YNi4Ge (Cmmm)

This crystal was derived from LaNi4Ge (Cmmm; itself a constructed crystal) by replacing La by Y.

Method
Our DFT code relaxed the cell in r2SCAN, with our DFT code's soft PAW datasets, plane waves to 500 eV, Gaussian smearing of 0.1 eV. A copy was also relaxed with the hybrid HSE06 (our DFT code) and PBEsol (our DFT code).

Computing times, on virtual CPUs of a shared AMD EPYC server
Method | k-points | One run
r2SCAN (our DFT code) | 10×10×10 | 95 s on 1 CPU
r2SCAN (VASP) | 10×10×10 | not given
PBEsol (our DFT code) | 10×10×10 | 56 s on 1 CPU
r2SCAN (our DFT code, second run) | 10×10×10 | 49 s on 1 CPU
OFR2 (VASP) | 10×10×10 | not given
HSE06 (our DFT code) | 8×8×8 | 44 s on 6 CPUs
RPA@r2SCAN (VASP) | n/a | not given
PBEsol+DMFT (w2dynamics) | 8×8×8 | not given
One run is the wall time to compute the 6-atom cell from scratch, at fixed geometry with those k-points, plus any analysis of its bands, orbitals and charges, which differs between methods. The RPA's time for a cell covers about twenty starts of its program, on the primitive cell and several k-meshes, which count as one run. DMFT's k-points and times are for primitive cells, which can have fewer atoms, and one run covers its bands and all the iterations of its loop.

The properties listed below are for a state with no moment on Ni. HSE06 tends to make a metal's bands too wide and its moments too large, so a GGA is often nearer to measurement. The density of states is a broadened average over interpolated bands, and can be 20% or more from the value at the Fermi level itself.

Structure
data_YNi4Ge
_symmetry_space_group_name_H-M 'Cmmm'
_symmetry_Int_Tables_number 65
_cell_length_a 5.005
_cell_length_b 8.29
_cell_length_c 3.969
_cell_angle_alpha 90
_cell_angle_beta 90
_cell_angle_gamma 90
loop_
_atom_site_label
_atom_site_fract_x
_atom_site_fract_y
_atom_site_fract_z
Ni1 0.25 0.25 0.5
Ni2 0 0.3345 0
Ge1 0 0.5 0.5
Y1 0 0 0

Properties
Formation energy (eV/atom): r2SCAN gives −0.486, HSE06 gives −0.491, PBEsol gives −0.537
Volume per atom (Å³): r2SCAN gives 13.72, HSE06 gives 13.76, PBEsol gives 13.53
Bulk modulus (GPa): HSE06 gives 154, PBEsol gives 165
Density of states at E_F (states/eV per atom): r2SCAN gives 0.64, HSE06 gives 0.43, PBEsol gives 0.66
Shear modulus (GPa): HSE06 gives 67, PBEsol gives 74
Debye temperature from elasticity (K): HSE06 gives 404, PBEsol gives 422

It has no band gap in r2SCAN, and the states at the Fermi level are mainly Ni d. It has none in HSE06 either. Dynamical mean-field theory (PBEsol+DMFT in w2dynamics; U = 8.5 eV and J = 0.93 eV on Ni d) describes the paramagnet at 600 K. Such results depend on U and J. The paramagnet is a Fermi liquid. It has a mass enhancement of 1.3 and no large unscreened d moment.

Stability
At 0 K, r2SCAN finds no imaginary vibration at the zone centre. The RPA's numerical error is about 5 meV per atom in a crystal with a clear gap and 15 in one without, or at times three times that, so it doesn't resolve smaller differences. Its formation energies count from magnetic elements whose own energies can be 0.1 to 0.2 eV per atom off. In RPA@r2SCAN (VASP), at the r2SCAN geometry, this crystal's formation energy from the elements is −0.480 eV/atom.